Relaxed structures from a DFT study of an N dangling bond (backed by three Ga) near the interface of SiO2 on the polar faces of GaN

They can include metastable forms and reference structures, such as a clean host or a free molecule. Learned potentials proposed many of the starting structures, and made any amorphous part.

A periodic cell (Ga79H5N75O73Si33, charge -1), relaxed in r2SCAN:
265
Lattice="11.4786 0 0 -0.4415 11.4701 0 0.483 -0.349 25.1699" pbc="T T T"
N 2.298 8.856 0.43
N 8.453 7.22 0.511
N 4.581 11.125 0.62
N 9.376 4.198 0.707
N 3.218 5.743 0.733
N 0.113 6.493 0.725
N 5.407 8.024 0.696
N 6.247 4.894 0.754
N 7.719 10.371 0.842
N 1.886 0.473 0.851
N 10.306 1.196 0.91
N 7.191 1.939 0.905
N 1.003 3.479 0.863
N 10.71 9.573 0.94
N 4.106 2.733 0.985
Ga 10.273 7.812 1.231
Ga 4.053 9.356 1.219
Ga 8.016 5.457 1.268
Ga 1.868 7.083 1.268
Ga 7.206 8.569 1.325
Ga 0.964 10.086 1.296
Ga 6.761 0.12 1.382
Ga 3.704 0.889 1.365
Ga 8.977 2.437 1.437
Ga 2.754 4.006 1.448
Ga 11.117 4.759 1.369
Ga 4.995 6.216 1.377
Ga 0.555 1.704 1.502
Ga 5.877 3.198 1.532
Ga 9.493 10.857 1.468
N 4.091 9.323 3.227
N 3.675 0.903 3.346
N 11.143 4.726 3.33
N 8.05 5.502 3.264
N 4.982 6.264 3.322
N 1.894 7.055 3.259
N 10.241 7.751 3.28
N 7.187 8.545 3.285
N 1.047 10.089 3.307
N 6.743 0.13 3.35
N 0.579 1.684 3.429
N 8.945 2.45 3.395
N 5.863 3.2 3.449
N 2.761 3.986 3.383
N 9.396 10.87 3.435
Ga 3.209 5.782 3.949
Ga 0.112 6.529 3.909
Ga 8.506 7.267 3.94
Ga 5.414 8.06 3.919
Ga 2.344 8.828 3.933
Ga 10.739 9.546 3.876
Ga 1.908 0.38 3.97
Ga 10.279 1.174 4.022
Ga 7.188 1.906 4.008
Ga 4.079 2.688 4.006
Ga 0.992 3.477 3.999
Ga 9.369 4.25 3.962
Ga 6.312 5.005 3.982
Ga 7.635 10.327 3.967
Ga 4.538 11.085 3.958
N 1.893 0.389 5.934
N 0.994 3.465 5.937
N 9.367 4.249 5.922
N 6.301 5.004 5.936
N 3.227 5.765 5.902
N 0.128 6.52 5.894
N 8.496 7.278 5.915
N 5.422 8.052 5.902
N 2.351 8.827 5.907
N 10.744 9.56 5.883
N 7.627 10.324 5.935
N 4.542 11.092 5.932
N 10.283 1.171 5.981
N 7.17 1.918 5.952
N 4.075 2.697 5.962
Ga 8.937 2.455 6.537
Ga 11.144 4.734 6.532
Ga 1.905 7.039 6.507
Ga 10.269 7.8 6.519
Ga 9.417 10.816 6.527
Ga 6.753 0.129 6.567
Ga 3.648 0.894 6.556
Ga 0.59 1.675 6.566
Ga 5.856 3.218 6.555
Ga 2.747 3.997 6.555
Ga 8.051 5.513 6.593
Ga 4.981 6.275 6.57
Ga 7.184 8.55 6.569
Ga 4.109 9.312 6.572
Ga 1.005 10.08 6.557
N 1.929 7.041 8.441
N 6.762 0.136 8.532
N 3.643 0.899 8.515
N 0.604 1.667 8.531
N 8.918 2.451 8.472
N 5.842 3.226 8.509
N 2.717 4.009 8.503
N 11.138 4.712 8.483
N 4.987 6.27 8.542
N 10.26 7.796 8.49
N 7.194 8.554 8.544
N 9.432 10.808 8.493
N 8.03 5.505 8.565
N 4.127 9.312 8.556
N 1.014 10.088 8.551
Ga 10.265 1.168 9.011
Ga 0.156 6.52 8.996
Ga 7.162 1.945 9.131
Ga 4.048 2.726 9.063
Ga 9.37 4.216 9.131
Ga 2.331 8.793 9.138
Ga 4.545 11.128 9.125
Ga 1.905 0.391 9.219
Ga 0.975 3.458 9.183
Ga 6.263 4.982 9.239
Ga 3.213 5.77 9.179
Ga 8.512 7.282 9.194
Ga 5.459 8.024 9.207
Ga 10.744 9.541 9.196
Ga 7.674 10.338 9.164
N 10.231 1.181 10.895
N 0.223 6.519 10.866
N 3.985 2.757 10.952
N 7.124 1.952 11.085
N 9.355 4.201 11.074
N 3.225 5.763 11.107
N 2.37 8.796 11.093
N 7.739 10.364 11.119
N 4.534 11.147 11.115
N 0.901 3.429 11.214
N 8.508 7.266 11.181
N 5.484 8.047 11.236
N 10.79 9.485 11.248
N 1.927 0.402 11.289
N 6.214 4.952 11.258
Ga 4.125 9.336 11.478
Ga 11.104 4.84 11.602
Ga 6.798 0.155 11.701
Ga 3.744 1.043 11.735
Ga 0.434 1.573 11.695
Ga 8.92 2.411 11.668
Ga 5.719 3.116 11.725
Ga 10.349 7.596 11.662
Ga 9.537 10.903 11.677
Ga 2.717 3.997 11.795
Ga 8.016 5.446 11.768
Ga 1.891 6.997 11.785
Ga 7.271 8.615 11.887
Ga 1.093 10.03 11.915
Ga 4.913 6.264 11.96
O 10.636 6.033 13.06
O 10.955 0.316 13.191
O 4.883 2.04 13.21
H 2.731 3.936 13.321
H 1.679 6.933 13.295
O 6.65 -0.157 13.447
O 8.939 1.99 13.435
O 8.18 5.304 13.562
O 7.404 8.938 13.685
O 1.468 9.766 13.665
O 4.805 6.364 13.791
Si 9.604 5.576 14.241
Si 9.823 0.923 14.255
Si 7.073 10.357 14.405
Si 4.962 2.422 14.81
O 8.496 11.121 14.76
O 6.062 3.635 14.871
O 3.177 8.081 14.905
Si 2.388 9.494 14.943
O 10.133 4.247 14.97
O 3.543 10.648 14.961
Si 3.937 6.669 15.119
O 3.513 2.912 15.334
O 2.816 5.488 15.323
O 9.625 6.828 15.272
O 10.584 1.676 15.469
O 5.434 1.199 15.747
O 0.98 3.502 15.677
O 6.099 10.235 15.711
Si 10.893 3.202 15.935
Si 2.493 4.022 15.928
O 7.371 5.841 16.029
Si 4.737 11.079 15.979
Si 6.781 4.313 16.16
O 1.535 9.554 16.302
Si 8.521 6.945 16.434
O 4.789 6.781 16.536
O 7.908 3.293 16.699
O 8.186 8.522 16.651
O 10.499 9.873 16.849
O 5.626 4.437 17.297
O 10.354 3.347 17.474
O 2.624 4.104 17.513
Si 0.491 9.586 17.508
Si 9.02 9.652 17.485
O 4.231 10.796 17.487
O 8.106 10.976 17.672
Si 5.271 5.928 17.854
O 9.119 6.468 17.86
Si 8.821 3.201 18.046
O 0.509 8.159 18.295
O 0.915 10.791 18.523
O 6.604 6.427 18.681
O 8.57 1.817 18.822
Si 2.743 4.858 18.919
O 4.062 5.81 18.913
Si 4.873 -0.186 19.021
Si 8.007 0.313 18.989
O 9.368 9.197 19.004
O 6.417 0.272 19.137
O 8.357 4.363 19.086
Si 8.14 5.973 19.061
O 1.452 5.794 19.19
O 3.987 1.153 19.265
Si 0.986 7.294 19.589
O 2.899 3.648 19.956
O 4.028 10.04 20.001
Si 1.198 -0.149 20.059
O 2.276 8.039 20.209
O 1.651 1.39 20.284
Si 3.131 2.09 20.29
O 8.145 11.076 20.332
Si 9.431 10.103 20.36
O 8.604 6.624 20.451
O 10.692 11.103 20.461
O 11.23 7.129 20.643
Si 2.874 9.358 20.941
O 1.678 10.442 21.042
Si 9.773 7.362 21.307
O 9.483 8.948 21.468
O 3.982 2.189 21.652
O 5.313 0.023 22.355
O 3.25 8.894 22.448
Si 4.834 1.48 22.816
O 9.651 6.756 22.822
O 5.708 8.953 23.411
O 4.911 4.441 23.529
O 11.056 4.61 23.54
O 1.151 7.629 23.466
O 6.07 2.232 23.555
O 9.796 2.24 23.62
O 8.362 4.407 23.63
O 2.325 5.024 23.578
O 1.123 1.194 23.73
O 6.977 6.565 23.657
O 9.866 10.699 23.738
O 7.754 -0.247 23.825
O 4.288 6.886 23.801
Si 2.286 8.704 23.776
O 8.301 8.651 23.814
O 1.715 10.226 23.836
Ga 5.579 10.69 23.802
Ga 0.767 5.907 23.944
O 3.691 1.092 23.961
Ga 6.608 3.999 23.977
Si 8.529 7.073 23.95
Ga 10.859 0.889 24.111
Si 9.795 3.775 24.051
Si 3.774 5.369 24.107
Si 5.735 7.554 24.096
Si 8.446 10.185 24.238
Si 2.319 0.293 24.265
H 7.644 1.554 25.048
H 1.499 3.077 25.009
H 4.652 2.405 25.139

A periodic cell (Ga79H5N75O73Si33, net moment 1 μB), relaxed in r2SCAN:
265
Lattice="11.4786 0 0 -0.4415 11.4701 0 0.483 -0.349 25.1699" pbc="T T T"
N 2.299 8.854 0.431
N 8.451 7.205 0.505
N 4.593 11.121 0.598
N 9.376 4.19 0.697
N 6.244 4.887 0.742
N 3.217 5.741 0.714
N 0.114 6.48 0.707
N 5.407 8.016 0.682
N 1.889 0.478 0.845
N 1.007 3.475 0.848
N 10.312 1.207 0.914
N 7.193 1.93 0.897
N 7.711 10.356 0.851
N 4.106 2.732 0.96
N 10.711 9.562 1.012
Ga 10.239 7.717 1.232
Ga 4.071 9.354 1.211
Ga 3.72 0.892 1.346
Ga 8.007 5.435 1.266
Ga 1.873 7.071 1.261
Ga 7.192 8.552 1.327
Ga 1.047 10.108 1.306
Ga 6.751 0.119 1.388
Ga 8.97 2.443 1.44
Ga 2.759 4.004 1.435
Ga 11.118 4.742 1.36
Ga 4.992 6.209 1.369
Ga 0.563 1.713 1.505
Ga 5.875 3.192 1.523
Ga 9.436 10.915 1.49
N 1.892 7.053 3.245
N 10.244 7.777 3.241
N 4.087 9.324 3.215
N 6.745 0.128 3.347
N 3.675 0.899 3.328
N 11.141 4.729 3.318
N 8.053 5.502 3.255
N 4.981 6.262 3.311
N 7.183 8.542 3.279
N 1.025 10.082 3.283
N 0.579 1.686 3.424
N 8.944 2.447 3.391
N 5.863 3.197 3.437
N 2.761 3.984 3.368
N 9.405 10.861 3.425
Ga 3.21 5.777 3.946
Ga 0.117 6.528 3.902
Ga 8.498 7.266 3.936
Ga 5.407 8.055 3.922
Ga 2.345 8.821 3.928
Ga 10.736 9.551 3.934
Ga 1.91 0.387 3.968
Ga 10.282 1.181 4.029
Ga 7.184 1.907 4.012
Ga 4.078 2.686 4.002
Ga 0.995 3.482 3.999
Ga 9.369 4.248 3.965
Ga 6.309 5.003 3.98
Ga 7.627 10.321 3.973
Ga 4.537 11.085 3.959
N 1.891 0.385 5.921
N 7.169 1.917 5.948
N 0.993 3.466 5.93
N 9.366 4.248 5.916
N 6.3 5.005 5.928
N 3.224 5.765 5.893
N 0.122 6.525 5.875
N 8.5 7.279 5.9
N 5.42 8.052 5.895
N 2.346 8.83 5.891
N 10.743 9.56 5.894
N 7.629 10.325 5.929
N 4.54 11.092 5.924
N 10.282 1.167 5.975
N 4.072 2.696 5.953
Ga 8.934 2.455 6.541
Ga 11.143 4.735 6.533
Ga 1.902 7.04 6.504
Ga 10.266 7.794 6.534
Ga 9.411 10.82 6.545
Ga 6.75 0.13 6.571
Ga 3.648 0.895 6.559
Ga 0.591 1.675 6.569
Ga 5.853 3.219 6.558
Ga 2.746 3.997 6.558
Ga 8.049 5.511 6.593
Ga 4.979 6.274 6.572
Ga 7.182 8.548 6.571
Ga 4.108 9.313 6.573
Ga 1.01 10.082 6.572
N 1.926 7.044 8.432
N 6.76 0.136 8.529
N 3.64 0.899 8.511
N 0.604 1.667 8.526
N 8.917 2.452 8.469
N 5.841 3.226 8.505
N 2.715 4.009 8.499
N 11.137 4.713 8.477
N 4.985 6.271 8.537
N 10.259 7.796 8.49
N 7.194 8.554 8.537
N 4.124 9.313 8.548
N 9.431 10.808 8.496
N 8.029 5.507 8.558
N 1.013 10.09 8.552
Ga 10.265 1.171 9.018
Ga 0.156 6.52 9.001
Ga 7.16 1.946 9.136
Ga 4.046 2.726 9.068
Ga 9.369 4.218 9.133
Ga 2.331 8.793 9.144
Ga 4.542 11.129 9.13
Ga 1.904 0.394 9.23
Ga 0.973 3.458 9.189
Ga 6.26 4.982 9.242
Ga 3.211 5.771 9.18
Ga 8.509 7.282 9.201
Ga 5.457 8.025 9.21
Ga 10.744 9.541 9.208
Ga 7.671 10.338 9.17
N 10.229 1.182 10.896
N 0.222 6.52 10.867
N 3.984 2.758 10.952
N 7.122 1.954 11.085
N 9.353 4.204 11.072
N 3.223 5.764 11.104
N 2.37 8.797 11.094
N 7.737 10.364 11.119
N 4.532 11.149 11.115
N 0.898 3.429 11.213
N 8.507 7.268 11.179
N 5.482 8.049 11.232
N 1.926 0.404 11.288
N 6.213 4.954 11.255
N 10.788 9.485 11.251
Ga 4.125 9.338 11.488
Ga 11.103 4.841 11.606
Ga 6.797 0.157 11.705
Ga 3.745 1.046 11.745
Ga 0.43 1.571 11.709
Ga 8.918 2.414 11.67
Ga 5.717 3.117 11.73
Ga 10.347 7.593 11.673
Ga 9.535 10.905 11.683
Ga 2.715 3.998 11.798
Ga 8.014 5.447 11.771
Ga 1.891 6.997 11.789
Ga 7.269 8.616 11.892
Ga 1.093 10.032 11.921
Ga 4.91 6.265 11.962
O 10.63 6.041 13.057
O 10.961 0.327 13.189
O 4.881 2.041 13.21
H 2.729 3.939 13.322
H 1.677 6.933 13.298
O 6.65 -0.16 13.448
O 8.938 1.991 13.435
O 8.179 5.306 13.562
O 7.406 8.938 13.686
O 1.47 9.773 13.667
O 4.801 6.372 13.788
Si 9.602 5.579 14.244
Si 9.825 0.929 14.258
Si 7.076 10.357 14.408
Si 4.961 2.425 14.814
O 8.502 11.12 14.753
O 6.061 3.638 14.87
O 3.169 8.082 14.908
Si 2.39 9.5 14.947
O 10.136 4.249 14.965
O 3.551 10.648 14.959
Si 3.935 6.674 15.121
O 3.512 2.914 15.337
O 2.82 5.489 15.327
O 9.626 6.831 15.272
O 10.584 1.681 15.471
O 5.437 1.202 15.747
O 0.981 3.506 15.68
O 6.105 10.239 15.715
Si 10.893 3.207 15.936
Si 2.493 4.024 15.933
O 7.375 5.842 16.031
Si 4.742 11.082 15.98
Si 6.78 4.315 16.161
O 1.541 9.573 16.308
Si 8.523 6.948 16.437
O 4.792 6.789 16.534
O 7.905 3.294 16.703
O 8.19 8.526 16.655
O 10.502 9.878 16.856
O 5.624 4.443 17.297
O 10.353 3.354 17.474
O 2.621 4.108 17.52
Si 0.495 9.596 17.512
Si 9.022 9.654 17.488
O 4.233 10.801 17.489
O 8.107 10.977 17.679
Si 5.273 5.936 17.851
O 9.122 6.473 17.864
Si 8.821 3.205 18.047
O 0.523 8.168 18.301
O 0.911 10.796 18.539
O 6.605 6.433 18.682
O 8.574 1.822 18.828
Si 2.749 4.868 18.922
O 4.064 5.822 18.912
Si 4.873 -0.175 19.019
Si 8.007 0.319 18.991
O 9.376 9.199 19.01
O 6.416 0.28 19.143
O 8.357 4.367 19.09
Si 8.139 5.976 19.058
O 1.46 5.805 19.205
O 3.983 1.161 19.268
Si 0.992 7.304 19.594
O 2.91 3.662 19.966
O 4.022 10.054 20.008
Si 1.192 -0.133 20.067
O 2.268 8.053 20.243
O 1.643 1.407 20.286
Si 3.126 2.1 20.287
O 8.144 11.08 20.337
Si 9.429 10.107 20.36
O 8.6 6.631 20.453
O 10.691 11.107 20.487
O 11.232 7.141 20.648
Si 2.868 9.383 20.945
O 1.678 10.473 21.065
Si 9.771 7.37 21.297
O 9.478 8.956 21.48
O 3.968 2.182 21.662
O 5.366 0.031 22.324
O 3.239 8.942 22.472
Si 4.839 1.464 22.799
O 9.661 6.749 22.816
O 5.728 8.953 23.399
O 4.919 4.457 23.506
O 11.061 4.579 23.531
O 1.129 7.628 23.493
O 6.052 2.226 23.572
O 9.78 2.213 23.62
O 8.364 4.402 23.625
O 2.328 5.025 23.557
O 6.974 6.552 23.649
O 1.122 1.194 23.727
O 7.812 -0.259 23.794
O 4.279 6.9 23.791
O 8.31 8.628 23.829
Si 2.272 8.702 23.775
Ga 5.621 10.695 23.769
O 3.702 1.017 23.938
Ga 0.763 5.885 23.914
Si 8.527 7.045 23.933
O 1.621 10.195 23.889
O 9.944 10.625 23.885
Si 9.791 3.756 24.04
Ga 6.605 3.995 23.962
Ga 10.862 0.881 24.109
Si 3.777 5.374 24.085
Si 5.735 7.552 24.079
Si 2.308 0.276 24.252
Si 8.462 10.155 24.254
H 7.649 1.549 25.041
H 1.499 3.07 24.994
H 4.669 2.408 25.115

A periodic cell (Ga79H5N75O73Si33, charge +1), relaxed in r2SCAN:
265
Lattice="11.4786 0 0 -0.4415 11.4701 0 0.483 -0.349 25.1699" pbc="T T T"
N 2.3 8.85 0.433
N 8.456 7.199 0.508
N 4.6 11.117 0.599
N 9.38 4.184 0.704
N 6.248 4.884 0.744
N 3.221 5.738 0.715
N 0.117 6.478 0.708
N 5.41 8.013 0.682
N 1.892 0.468 0.85
N 10.316 1.194 0.925
N 7.198 1.926 0.9
N 1.01 3.471 0.851
N 7.721 10.353 0.859
N 4.109 2.727 0.96
N 10.71 9.555 1.026
Ga 10.248 7.729 1.212
Ga 4.073 9.351 1.208
Ga 3.724 0.887 1.343
Ga 8.012 5.431 1.267
Ga 1.878 7.067 1.255
Ga 7.195 8.546 1.324
Ga 1.03 10.096 1.294
Ga 6.758 0.115 1.389
Ga 8.974 2.437 1.442
Ga 2.764 4.001 1.433
Ga 11.121 4.739 1.358
Ga 4.996 6.206 1.367
Ga 0.569 1.708 1.504
Ga 5.879 3.189 1.521
Ga 9.454 10.893 1.496
N 1.898 7.051 3.245
N 4.09 9.323 3.216
N 6.746 0.127 3.349
N 3.678 0.898 3.329
N 11.145 4.73 3.32
N 8.056 5.502 3.258
N 4.985 6.261 3.311
N 10.252 7.777 3.253
N 7.185 8.541 3.28
N 1.027 10.081 3.294
N 0.581 1.686 3.427
N 8.948 2.448 3.396
N 5.866 3.197 3.437
N 2.765 3.983 3.369
N 9.409 10.861 3.443
Ga 3.217 5.774 3.944
Ga 0.129 6.523 3.899
Ga 8.496 7.266 3.933
Ga 5.409 8.054 3.92
Ga 2.354 8.816 3.924
Ga 10.742 9.549 3.937
Ga 1.915 0.39 3.966
Ga 10.285 1.187 4.032
Ga 7.187 1.906 4.012
Ga 4.083 2.685 4
Ga 1.001 3.482 3.997
Ga 9.372 4.249 3.965
Ga 6.312 5.002 3.979
Ga 7.624 10.321 3.975
Ga 4.539 11.085 3.958
N 1.89 0.387 5.923
N 7.169 1.92 5.949
N 0.994 3.469 5.932
N 9.367 4.25 5.918
N 6.3 5.008 5.928
N 3.224 5.769 5.895
N 0.122 6.528 5.877
N 8.503 7.283 5.901
N 5.42 8.055 5.895
N 2.345 8.833 5.892
N 10.743 9.563 5.9
N 7.63 10.328 5.931
N 4.54 11.095 5.924
N 10.282 1.17 5.978
N 4.073 2.699 5.953
Ga 8.932 2.457 6.542
Ga 11.143 4.735 6.531
Ga 1.903 7.043 6.501
Ga 10.265 7.797 6.537
Ga 9.409 10.824 6.549
Ga 6.749 0.134 6.572
Ga 3.65 0.899 6.558
Ga 0.591 1.678 6.571
Ga 5.854 3.222 6.557
Ga 2.749 3.999 6.555
Ga 8.048 5.513 6.593
Ga 4.981 6.278 6.571
Ga 7.182 8.551 6.572
Ga 4.11 9.318 6.572
Ga 1.01 10.087 6.577
N 1.922 7.051 8.435
N 6.759 0.14 8.529
N 3.637 0.904 8.51
N 0.602 1.672 8.527
N 8.916 2.457 8.469
N 5.839 3.231 8.504
N 2.712 4.014 8.502
N 11.137 4.72 8.479
N 4.982 6.275 8.538
N 10.258 7.801 8.494
N 7.192 8.559 8.537
N 4.121 9.318 8.547
N 9.429 10.813 8.499
N 8.028 5.513 8.557
N 1.011 10.096 8.556
Ga 10.262 1.175 9.022
Ga 0.153 6.524 9.001
Ga 7.159 1.95 9.137
Ga 4.048 2.729 9.065
Ga 9.367 4.223 9.133
Ga 2.332 8.803 9.145
Ga 4.54 11.134 9.133
Ga 1.903 0.401 9.238
Ga 0.971 3.46 9.191
Ga 6.259 4.986 9.242
Ga 3.212 5.775 9.173
Ga 8.505 7.287 9.204
Ga 5.454 8.031 9.211
Ga 10.742 9.548 9.216
Ga 7.668 10.343 9.174
N 10.225 1.188 10.897
N 0.217 6.53 10.869
N 3.978 2.766 10.95
N 7.118 1.961 11.085
N 9.351 4.21 11.07
N 3.215 5.774 11.107
N 2.368 8.808 11.096
N 7.734 10.37 11.12
N 4.528 11.157 11.114
N 0.892 3.435 11.22
N 8.503 7.274 11.178
N 5.478 8.056 11.23
N 1.923 0.414 11.291
N 6.209 4.959 11.252
N 10.784 9.492 11.254
Ga 4.125 9.349 11.497
Ga 11.095 4.848 11.614
Ga 6.795 0.164 11.71
Ga 0.421 1.571 11.725
Ga 8.914 2.419 11.673
Ga 5.715 3.123 11.735
Ga 10.339 7.603 11.683
Ga 9.528 10.912 11.688
Ga 3.744 1.053 11.754
Ga 2.712 4.002 11.784
Ga 8.009 5.453 11.772
Ga 1.887 7.013 11.772
Ga 7.265 8.622 11.895
Ga 1.086 10.044 11.928
Ga 4.916 6.274 11.963
O 10.63 6.053 13.058
O 10.966 0.344 13.187
O 4.875 2.043 13.204
H 2.728 3.955 13.315
H 1.66 6.95 13.288
O 6.642 -0.165 13.448
O 8.931 1.992 13.433
O 8.18 5.308 13.558
O 7.401 8.935 13.687
O 1.458 9.774 13.67
O 4.805 6.368 13.783
Si 9.6 5.583 14.248
Si 9.821 0.934 14.26
Si 7.074 10.356 14.409
O 8.505 11.116 14.736
Si 4.957 2.425 14.812
O 6.056 3.638 14.864
O 3.155 8.071 14.874
Si 2.385 9.496 14.946
O 10.141 4.248 14.951
O 3.553 10.636 14.953
Si 3.929 6.67 15.111
O 3.502 2.915 15.319
O 2.808 5.482 15.291
O 9.624 6.832 15.274
O 10.575 1.683 15.474
O 5.426 1.199 15.741
O 0.977 3.502 15.679
O 6.106 10.242 15.717
Si 10.888 3.21 15.938
Si 2.487 4.024 15.926
O 7.369 5.846 16.023
Si 4.737 11.078 15.979
Si 6.776 4.318 16.157
O 1.547 9.559 16.311
Si 8.518 6.949 16.438
O 4.772 6.785 16.528
O 7.902 3.297 16.696
O 8.188 8.527 16.652
O 10.507 9.868 16.852
O 5.617 4.447 17.289
O 10.345 3.365 17.472
O 2.628 4.13 17.507
Si 0.497 9.585 17.514
Si 9.027 9.651 17.487
O 4.225 10.797 17.485
O 8.118 10.978 17.674
Si 5.267 5.938 17.849
O 9.117 6.472 17.863
Si 8.813 3.208 18.045
O 0.524 8.156 18.299
O 0.912 10.784 18.542
O 6.6 6.439 18.673
O 8.57 1.823 18.821
Si 2.75 4.869 18.921
O 4.063 5.827 18.915
Si 4.877 -0.184 19.017
Si 8.011 0.318 18.984
O 9.38 9.195 19.01
O 6.42 0.269 19.133
O 8.344 4.367 19.087
Si 8.132 5.976 19.056
O 1.458 5.797 19.215
O 3.989 1.152 19.273
Si 0.989 7.298 19.596
O 2.917 3.653 19.952
O 4.029 10.046 20.009
Si 1.193 -0.14 20.067
O 2.263 8.05 20.247
O 1.64 1.403 20.278
Si 3.124 2.093 20.279
O 8.148 11.083 20.333
Si 9.428 10.104 20.36
O 8.594 6.627 20.453
O 10.696 11.096 20.497
O 11.229 7.141 20.651
Si 2.87 9.38 20.941
O 1.689 10.478 21.068
Si 9.766 7.368 21.293
O 9.465 8.953 21.483
O 3.954 2.173 21.665
O 5.387 0.037 22.323
O 3.243 8.94 22.473
Si 4.836 1.466 22.796
O 9.665 6.743 22.816
O 5.729 8.949 23.4
O 4.922 4.452 23.507
O 11.068 4.563 23.539
O 1.132 7.621 23.495
O 6.047 2.229 23.571
O 9.776 2.199 23.642
O 8.372 4.397 23.63
O 2.331 5.017 23.562
O 1.127 1.194 23.742
O 6.976 6.543 23.652
O 7.822 -0.268 23.797
O 4.282 6.895 23.792
O 8.307 8.618 23.838
Si 2.275 8.698 23.772
Ga 5.628 10.69 23.772
O 3.711 0.996 23.94
Ga 0.765 5.877 23.907
Si 8.532 7.034 23.932
O 1.621 10.188 23.889
O 9.951 10.615 23.883
Si 9.796 3.747 24.047
Ga 6.611 4.002 23.958
Ga 10.868 0.87 24.111
Si 3.779 5.37 24.085
Si 5.739 7.547 24.077
Si 2.312 0.266 24.254
Si 8.468 10.143 24.259
H 7.659 1.545 25.043
H 1.503 3.064 24.997
H 4.675 2.404 25.115
